Relaxed structures from a DFT study of one Co atom on free-standing monolayer 1H-WS2 with O in place of one S of the upper face

They can include metastable forms and reference structures, such as a clean host or a free molecule. Learned potentials proposed many of the starting structures, and made any amorphous part.

A slab (CoOS53W27, net moment 3 μB), relaxed in r2SCAN+rVV10:
82
Lattice="14.2655 8.2362 0 -14.2655 8.2362 0 0 0 17" pbc="T T F"
S -14.075 8.27 6.798
S 1.707 2.774 6.926
S -9.429 5.45 6.949
S -3.106 5.615 6.909
S 7.636 8.087 6.886
S 10.769 8.087 6.884
S -10.902 8.189 6.862
S 1.617 13.744 6.933
S -1.455 2.781 6.956
S -6.258 5.431 6.982
S 6.252 5.407 6.972
S 3.16 5.496 6.975
S 0.047 5.566 6.953
S -7.826 8.187 6.959
S 4.65 8.22 6.982
S -4.703 8.25 6.988
S -1.552 8.301 6.989
S 1.565 8.282 6.982
S -9.462 10.941 6.953
S -6.327 10.94 6.976
S 9.637 10.871 7.049
S -3.143 11.017 6.991
S 0.003 11.043 6.982
S 3.174 11.002 6.974
S 6.366 10.95 6.983
S -4.855 13.653 6.972
S -1.572 13.816 6.97
Co -0.608 1.229 8.392
W -12.447 9.079 8.411
W 3.227 3.642 8.52
W 0.119 3.753 8.506
W -3.045 3.931 8.538
W 7.785 6.319 8.545
W 10.985 6.349 8.52
W -11.015 6.405 8.481
W -7.85 6.364 8.528
W -4.693 6.415 8.548
W 1.592 6.446 8.547
W -1.538 6.466 8.549
W 9.086 8.855 8.534
W -9.419 9.1 8.51
W -6.296 9.127 8.546
W 6.223 9.103 8.549
W 11.421 9.659 8.498
W -7.928 11.834 8.542
W 7.981 11.837 8.54
W -4.773 11.867 8.548
W 1.6 11.948 8.529
W 4.783 11.883 8.532
W -1.565 11.982 8.541
W 0.08 14.77 8.45
W 4.705 6.38 8.551
W -3.134 9.19 8.557
W 0.011 9.217 8.554
W 3.126 9.18 8.553
O -13.969 8.27 9.494
S 1.665 2.682 10.038
S 9.639 10.866 10.018
S 1.604 13.825 10.049
S -1.533 13.893 10.046
S -1.434 2.696 10.053
S -6.276 5.434 10.097
S 6.255 5.401 10.123
S -9.466 5.479 10.078
S 0.047 5.521 10.119
S 3.152 5.463 10.108
S 10.814 8.105 10.138
S -10.997 8.195 10.074
S -7.863 8.185 10.1
S -4.713 8.247 10.116
S 4.653 8.22 10.124
S -1.55 8.295 10.122
S 1.566 8.276 10.124
S -9.488 10.918 10.095
S -6.335 10.941 10.118
S -3.136 11.033 10.112
S 3.17 11.028 10.105
S 6.361 10.964 10.099
S 0.012 11.069 10.106
S -4.834 13.671 10.105
S -3.105 5.6 10.184
S 7.654 8.091 10.202

A slab (CoOS53W27, net moment 3 μB), relaxed in r2SCAN+rVV10:
82
Lattice="14.2655 8.2362 0 -14.2655 8.2362 0 0 0 17" pbc="T T F"
Co -0.012 1.822 6.61
S -0.003 16.266 6.855
S -1.762 2.827 7.03
S 1.745 2.82 7.034
S -11.049 8.221 7.134
S 11.036 8.222 7.134
S -3.212 5.522 7.226
S -0.007 5.545 7.166
S 3.197 5.521 7.226
S -7.918 8.236 7.245
S -1.6 8.248 7.246
S 1.586 8.248 7.246
S 7.905 8.236 7.244
S -9.465 10.991 7.223
S -0.007 10.963 7.242
S 9.451 10.992 7.223
S -4.776 13.711 7.227
S -1.593 13.674 7.183
S 1.581 13.674 7.184
S 4.763 13.71 7.228
S -6.356 5.496 7.256
S 6.342 5.496 7.255
S -4.768 8.244 7.263
S 4.755 8.244 7.263
S -6.336 10.979 7.259
S -3.178 10.971 7.252
S 3.165 10.971 7.252
S 6.322 10.979 7.259
W -0.008 3.672 8.639
W -12.708 9.098 8.577
W 12.696 9.1 8.575
W 11.106 6.41 8.741
W 3.147 14.646 8.742
W -0.007 14.684 8.673
W -3.207 3.664 8.761
W 3.193 3.663 8.76
W 6.347 3.663 8.816
W -7.944 6.409 8.81
W -4.771 6.411 8.818
W -1.594 6.398 8.78
W 1.58 6.398 8.78
W 4.758 6.41 8.818
W 7.931 6.409 8.809
W -0.007 9.145 8.812
W -9.532 9.153 8.774
W -6.351 9.154 8.826
W -3.177 9.152 8.823
W 3.164 9.151 8.823
W 6.338 9.154 8.825
W 9.518 9.153 8.773
W -4.752 11.899 8.815
W -1.583 11.895 8.797
W 1.57 11.895 8.797
W 4.738 11.899 8.816
W 7.905 11.9 8.816
O -0.007 0.019 9.64
S -1.543 2.664 10.181
S 1.529 2.664 10.181
S 4.73 2.736 10.349
S -0.007 5.426 10.303
S -11.206 8.25 10.277
S 11.193 8.25 10.275
S 9.521 10.972 10.35
S -1.545 13.795 10.302
S 1.531 13.795 10.302
S -6.36 5.495 10.382
S -3.165 5.466 10.351
S 3.151 5.466 10.35
S 6.347 5.495 10.381
S 9.547 5.515 10.352
S -7.969 8.244 10.368
S -4.765 8.236 10.39
S -1.588 8.211 10.37
S 1.574 8.211 10.37
S 4.752 8.235 10.389
S 7.956 8.244 10.368
S -6.339 10.989 10.386
S -3.16 10.995 10.38
S -0.007 10.988 10.37
S 3.147 10.995 10.38
S 6.326 10.988 10.387
S 4.705 13.751 10.353

A slab (CoOS53W27, net moment 3 μB), relaxed in r2SCAN+rVV10:
82
Lattice="14.2655 8.2362 0 -14.2655 8.2362 0 0 0 17" pbc="T T F"
S 0.001 0.003 6.461
S -4.752 2.747 6.628
S 1.604 2.743 6.58
S 4.763 2.748 6.613
S -1.587 2.756 6.577
S -9.505 5.491 6.611
S -6.335 5.488 6.631
S -3.168 5.484 6.625
S 0.005 5.506 6.6
S 3.179 5.49 6.616
S 6.344 5.494 6.621
S -7.926 8.237 6.621
S -4.753 8.234 6.627
S -1.583 8.238 6.621
S 1.593 8.243 6.62
S 4.762 8.241 6.627
S 7.935 8.243 6.625
S 11.088 8.239 6.578
S -11.096 8.252 6.584
S -6.339 10.977 6.62
S -3.162 10.98 6.616
S 0.005 10.98 6.613
S 3.173 10.987 6.621
S 6.349 10.984 6.631
S -4.762 13.72 6.6
S -1.57 13.717 6.58
S 1.575 13.725 6.584
W -1.547 0.897 8.06
W 1.534 0.898 8.1
W 0.014 3.662 8.146
W -3.161 14.635 8.146
W -0.007 14.701 8.1
W -3.156 3.643 8.185
W -6.332 3.66 8.197
W 3.17 3.651 8.172
W 6.343 3.661 8.182
W -11.111 6.419 8.15
W -7.929 6.409 8.185
W -4.75 6.405 8.191
W -1.577 6.403 8.18
W 1.59 6.406 8.176
W 4.758 6.405 8.186
W 7.935 6.407 8.181
W -9.524 9.153 8.173
W -6.342 9.151 8.187
W -3.165 9.155 8.186
W 0.004 9.155 8.182
W 3.173 9.159 8.187
W 6.348 9.153 8.191
W 9.536 9.154 8.185
W -4.749 11.898 8.176
W -1.574 11.908 8.172
W 1.58 11.913 8.173
W 4.754 11.904 8.185
O -0.015 0.012 9.223
S 1.56 2.693 9.706
S 4.749 2.741 9.74
S -9.534 5.508 9.735
S -3.158 5.48 9.746
S 0.012 5.479 9.732
S 3.168 5.478 9.741
S 6.348 5.492 9.746
S -11.165 8.246 9.705
S -7.942 8.24 9.745
S -1.579 8.235 9.746
S 1.588 8.236 9.745
S 7.944 8.237 9.747
S -6.335 10.985 9.745
S -3.157 10.996 9.741
S 0.004 10.995 9.74
S 3.162 11 9.745
S -4.736 13.728 9.732
S -1.549 13.78 9.706
S 1.545 13.788 9.705
S -4.733 2.737 9.758
S -1.515 2.758 9.782
S -6.341 5.495 9.754
S -4.752 8.239 9.751
S 4.758 8.237 9.751
S 11.123 8.175 9.783
S 6.34 10.986 9.754
Co -1.381 0.802 10.539

A slab (CoOS53W27, net moment 3 μB), relaxed in r2SCAN+rVV10:
82
Lattice="14.2655 8.2362 0 -14.2655 8.2362 0 0 0 17" pbc="T T F"
S -13.961 8.073 6.243
S -10.959 8.241 6.546
S 1.559 2.768 6.632
S -4.78 2.86 6.648
S -9.445 5.479 6.596
S 7.893 8.217 6.634
S -7.875 8.274 6.64
S 3.193 10.949 6.627
S 0.007 10.964 6.638
S 1.658 13.644 6.554
S 4.779 2.783 6.654
S -6.328 5.528 6.658
S -3.165 5.511 6.689
S -0.018 5.466 6.7
S 3.17 5.48 6.675
S 6.374 5.515 6.706
S -1.585 8.236 6.678
S 1.583 8.212 6.662
S 4.743 8.215 6.656
S -4.736 8.278 6.668
S -6.313 11.035 6.688
S -3.167 11.017 6.684
S 6.35 10.986 6.654
S -1.604 13.757 6.686
S 9.59 5.57 6.774
S -1.602 2.662 6.85
S 11.215 8.327 7.027
Co -1.016 0.71 7.76
W -12.636 9.044 8.022
W -11.041 6.398 8.117
W 0.119 14.656 8.057
W 3.162 3.633 8.216
W -6.36 3.712 8.239
W 6.347 3.678 8.248
W -7.916 6.437 8.2
W 1.584 6.393 8.239
W 4.75 6.406 8.242
W -4.761 6.456 8.236
W 3.173 9.142 8.217
W -9.476 9.171 8.188
W -6.322 9.187 8.231
W -3.156 9.18 8.241
W 0.013 9.15 8.222
W 6.31 9.154 8.216
W 9.358 9.329 8.186
W -1.537 11.903 8.218
W 1.618 11.879 8.178
W 4.76 11.905 8.19
W -0.028 3.657 8.279
W -3.243 3.753 8.326
W -1.59 6.42 8.26
W 7.948 6.443 8.284
W -4.739 11.929 8.272
W -3.105 14.64 8.427
O -14.091 8.16 9.071
W 11.655 9.302 9.293
S 1.548 2.601 9.718
S -9.514 5.511 9.738
S -11.111 8.218 9.684
S 1.632 13.765 9.689
S -6.364 5.544 9.794
S 0.014 5.507 9.82
S 3.163 5.455 9.795
S 6.335 5.507 9.816
S -3.211 5.595 9.844
S 1.593 8.236 9.789
S 4.741 8.24 9.797
S -7.925 8.259 9.774
S -4.751 8.282 9.803
S -1.569 8.263 9.803
S 7.914 8.299 9.799
S -9.521 10.973 9.784
S -6.338 10.998 9.814
S -3.126 11.011 9.807
S 0.046 10.985 9.771
S 3.181 10.992 9.763
S 6.306 10.999 9.776
S -1.375 13.722 9.763
S -4.814 2.793 9.892
S 9.492 5.482 9.875
S -1.642 3.026 10.069
S 11.381 7.707 10.757

A slab (CoOS53W27, net moment 3 μB), relaxed in r2SCAN+rVV10:
82
Lattice="14.2655 8.2362 0 -14.2655 8.2362 0 0 0 17" pbc="T T F"
Co -1.56 0.988 6.389
S -14.187 8.189 7.209
S 1.615 2.748 7.414
S -1.592 2.839 7.354
S 11.056 8.224 7.365
S -11.068 8.256 7.43
S -1.551 13.712 7.416
S 1.598 13.714 7.43
S -4.754 2.768 7.453
S -9.49 5.497 7.463
S -6.328 5.508 7.48
S -3.165 5.513 7.469
S 0.023 5.519 7.455
S 3.191 5.5 7.472
S 6.357 5.501 7.478
S -7.909 8.249 7.477
S -4.742 8.249 7.487
S -1.57 8.248 7.48
S 1.606 8.247 7.482
S 4.77 8.245 7.486
S 7.934 8.253 7.47
S -9.485 10.992 7.467
S -6.324 10.987 7.48
S -3.152 10.984 7.474
S 0.021 10.977 7.469
S 3.185 10.987 7.478
S 6.35 10.991 7.48
S -4.743 13.722 7.455
W -1.485 0.902 8.92
W 1.54 0.889 8.929
W 0.015 14.703 8.936
W -6.327 3.673 9.035
W -3.163 3.663 9.012
W 0.022 3.654 8.979
W 3.178 3.653 9.016
W 6.357 3.67 9.04
W -11.097 6.423 8.998
W -7.919 6.419 9.039
W -4.741 6.416 9.046
W -1.568 6.409 9.031
W 1.603 6.41 9.035
W 4.772 6.411 9.044
W 7.955 6.42 9.029
W -9.51 9.162 9.026
W -6.329 9.162 9.048
W -3.152 9.163 9.047
W 0.018 9.159 9.043
W 3.186 9.163 9.048
W 6.359 9.161 9.045
W 9.539 9.182 9.013
W -4.733 11.908 9.035
W -1.556 11.913 9.02
W 1.594 11.914 9.029
W 4.764 11.912 9.039
W -3.12 14.642 8.984
O 0.006 0.007 9.998
S -1.54 2.683 10.524
S 1.562 2.684 10.541
S 11.206 8.257 10.514
S -1.527 13.793 10.548
S -4.727 2.748 10.587
S 4.754 2.749 10.592
S -9.524 5.517 10.589
S -6.332 5.5 10.604
S -3.146 5.481 10.595
S 0.015 5.465 10.578
S 3.178 5.475 10.595
S 6.369 5.504 10.6
S 9.562 5.52 10.578
S -7.932 8.249 10.602
S -4.74 8.247 10.611
S -1.567 8.236 10.605
S 1.6 8.238 10.607
S 4.774 8.243 10.609
S -11.158 8.251 10.552
S 7.972 8.25 10.592
S -6.321 10.998 10.605
S -3.14 11.008 10.599
S 0.015 11.003 10.597
S 3.175 11.006 10.604
S 6.355 10.996 10.604
S 1.559 13.796 10.556
